Relaxed structures: KTlH2F4

In KTlH2F4, every Tl atom was replaced by Rb, Ag or In. Each began in the structure of KTlH2F4, and the atoms and the lattice relaxed within its symmetry.

KTlH2F4 (I422), relaxed in HSE06 (our DFT code):
{"group": "I422", "cell": {"a": 5.83, "c": 7.163}, "sites": [["F", "8j", 0.1375, 0.3625, 0.25], ["H", "4d", 0, 0.5, 0.25], ["K", "2a", 0, 0, 0], ["Tl", "2b", 0, 0, 0.5]]}

KTlH2F4 (I422), relaxed in LDA (Quantum ESPRESSO):
{"group": "I422", "cell": {"a": 5.564, "c": 6.816}, "sites": [["F", "8j", 0.1454, 0.3546, 0.25], ["H", "4d", 0, 0.5, 0.25], ["K", "2a", 0, 0, 0], ["Tl", "2b", 0, 0, 0.5]]}

KTlH2F4 (I422), relaxed in mBEEF (VASP):
{"group": "I422", "cell": {"a": 5.79, "c": 7.144}, "sites": [["F", "8j", 0.1386, 0.3614, 0.25], ["H", "4d", 0, 0.5, 0.25], ["K", "2a", 0, 0, 0], ["Tl", "2b", 0, 0, 0.5]]}

KTlH2F4 (I422), relaxed in vdW-DF2 (SIESTA):
{"group": "I422", "cell": {"a": 5.834, "c": 7.207}, "sites": [["F", "8j", 0.1419, 0.3581, 0.25], ["H", "4d", 0, 0.5, 0.25], ["K", "2a", 0, 0, 0], ["Tl", "2b", 0, 0, 0.5]]}

KRbH2F4 (I422), relaxed in HSE06 (our DFT code):
{"group": "I422", "cell": {"a": 5.819, "c": 7.094}, "sites": [["F", "8j", 0.1377, 0.3623, 0.25], ["H", "4d", 0, 0.5, 0.25], ["K", "2a", 0, 0, 0], ["Rb", "2b", 0, 0, 0.5]]}

KRbH2F4 (I422), relaxed in PBEsol (our DFT code):
{"group": "I422", "cell": {"a": 5.751, "c": 6.997}, "sites": [["F", "8j", 0.1408, 0.3592, 0.25], ["H", "4d", 0, 0.5, 0.25], ["K", "2a", 0, 0, 0], ["Rb", "2b", 0, 0, 0.5]]}

KRbH2F4 (I422), relaxed in LDA (Quantum ESPRESSO):
{"group": "I422", "cell": {"a": 5.583, "c": 6.754}, "sites": [["F", "8j", 0.1448, 0.3552, 0.25], ["H", "4d", 0, 0.5, 0.25], ["K", "2a", 0, 0, 0], ["Rb", "2b", 0, 0, 0.5]]}

KRbH2F4 (I422), relaxed in mBEEF (VASP):
{"group": "I422", "cell": {"a": 5.79, "c": 7.067}, "sites": [["F", "8j", 0.1385, 0.3615, 0.25], ["H", "4d", 0, 0.5, 0.25], ["K", "2a", 0, 0, 0], ["Rb", "2b", 0, 0, 0.5]]}

KRbH2F4 (I422), relaxed in vdW-DF2 (SIESTA):
{"group": "I422", "cell": {"a": 5.825, "c": 7.085}, "sites": [["F", "8j", 0.142, 0.358, 0.25], ["H", "4d", 0, 0.5, 0.25], ["K", "2a", 0, 0, 0], ["Rb", "2b", 0, 0, 0.5]]}

KAgH2F4 (I422), unstable to distortion according to a learned potential, relaxed in PBEsol (our DFT code):
{"group": "I422", "cell": {"a": 5.466, "c": 6.444}, "sites": [["Ag", "2b", 0, 0, 0.5], ["F", "8j", 0.1481, 0.3519, 0.25], ["H", "4d", 0, 0.5, 0.25], ["K", "2a", 0, 0, 0]]}

KAgH2F4 (I422), unstable to distortion according to a learned potential, relaxed in r2SCAN (our DFT code):
{"group": "I422", "cell": {"a": 5.465, "c": 6.45}, "sites": [["Ag", "2b", 0, 0, 0.5], ["F", "8j", 0.1473, 0.3527, 0.25], ["H", "4d", 0, 0.5, 0.25], ["K", "2a", 0, 0, 0]]}

KAgH2F4 (I422), unstable to distortion according to a learned potential, relaxed in LDA (Quantum ESPRESSO):
{"group": "I422", "cell": {"a": 5.323, "c": 6.245}, "sites": [["Ag", "2b", 0, 0, 0.5], ["F", "8j", 0.1519, 0.3481, 0.25], ["H", "4d", 0, 0.5, 0.25], ["K", "2a", 0, 0, 0]]}

KAgH2F4 (I422), unstable to distortion according to a learned potential, relaxed in mBEEF (VASP):
{"group": "I422", "cell": {"a": 5.556, "c": 6.652}, "sites": [["Ag", "2b", 0, 0, 0.5], ["F", "8j", 0.1443, 0.3557, 0.25], ["H", "4d", 0, 0.5, 0.25], ["K", "2a", 0, 0, 0]]}

KAgH2F4 (I422), unstable to distortion according to a learned potential, relaxed in vdW-DF2 (SIESTA):
{"group": "I422", "cell": {"a": 5.598, "c": 6.678}, "sites": [["Ag", "2b", 0, 0, 0.5], ["F", "8j", 0.1477, 0.3523, 0.25], ["H", "4d", 0, 0.5, 0.25], ["K", "2a", 0, 0, 0]]}

KInH2F4 (I422), relaxed in PBEsol (our DFT code):
{"group": "I422", "cell": {"a": 5.699, "c": 6.999}, "sites": [["F", "8j", 0.1423, 0.3577, 0.25], ["H", "4d", 0, 0.5, 0.25], ["In", "2b", 0, 0, 0.5], ["K", "2a", 0, 0, 0]]}

KInH2F4 (I422), relaxed in r2SCAN (our DFT code):
{"group": "I422", "cell": {"a": 5.683, "c": 7.061}, "sites": [["F", "8j", 0.1418, 0.3582, 0.25], ["H", "4d", 0, 0.5, 0.25], ["In", "2b", 0, 0, 0.5], ["K", "2a", 0, 0, 0]]}

KInH2F4 (I422), relaxed in LDA (Quantum ESPRESSO):
{"group": "I422", "cell": {"a": 5.527, "c": 6.824}, "sites": [["F", "8j", 0.1466, 0.3534, 0.25], ["H", "4d", 0, 0.5, 0.25], ["In", "2b", 0, 0, 0.5], ["K", "2a", 0, 0, 0]]}

KInH2F4 (I422), relaxed in mBEEF (VASP):
{"group": "I422", "cell": {"a": 5.764, "c": 7.15}, "sites": [["F", "8j", 0.1393, 0.3607, 0.25], ["H", "4d", 0, 0.5, 0.25], ["In", "2b", 0, 0, 0.5], ["K", "2a", 0, 0, 0]]}

KInH2F4 (I422), relaxed in vdW-DF2 (SIESTA):
{"group": "I422", "cell": {"a": 5.804, "c": 7.199}, "sites": [["F", "8j", 0.1427, 0.3573, 0.25], ["H", "4d", 0, 0.5, 0.25], ["In", "2b", 0, 0, 0.5], ["K", "2a", 0, 0, 0]]}
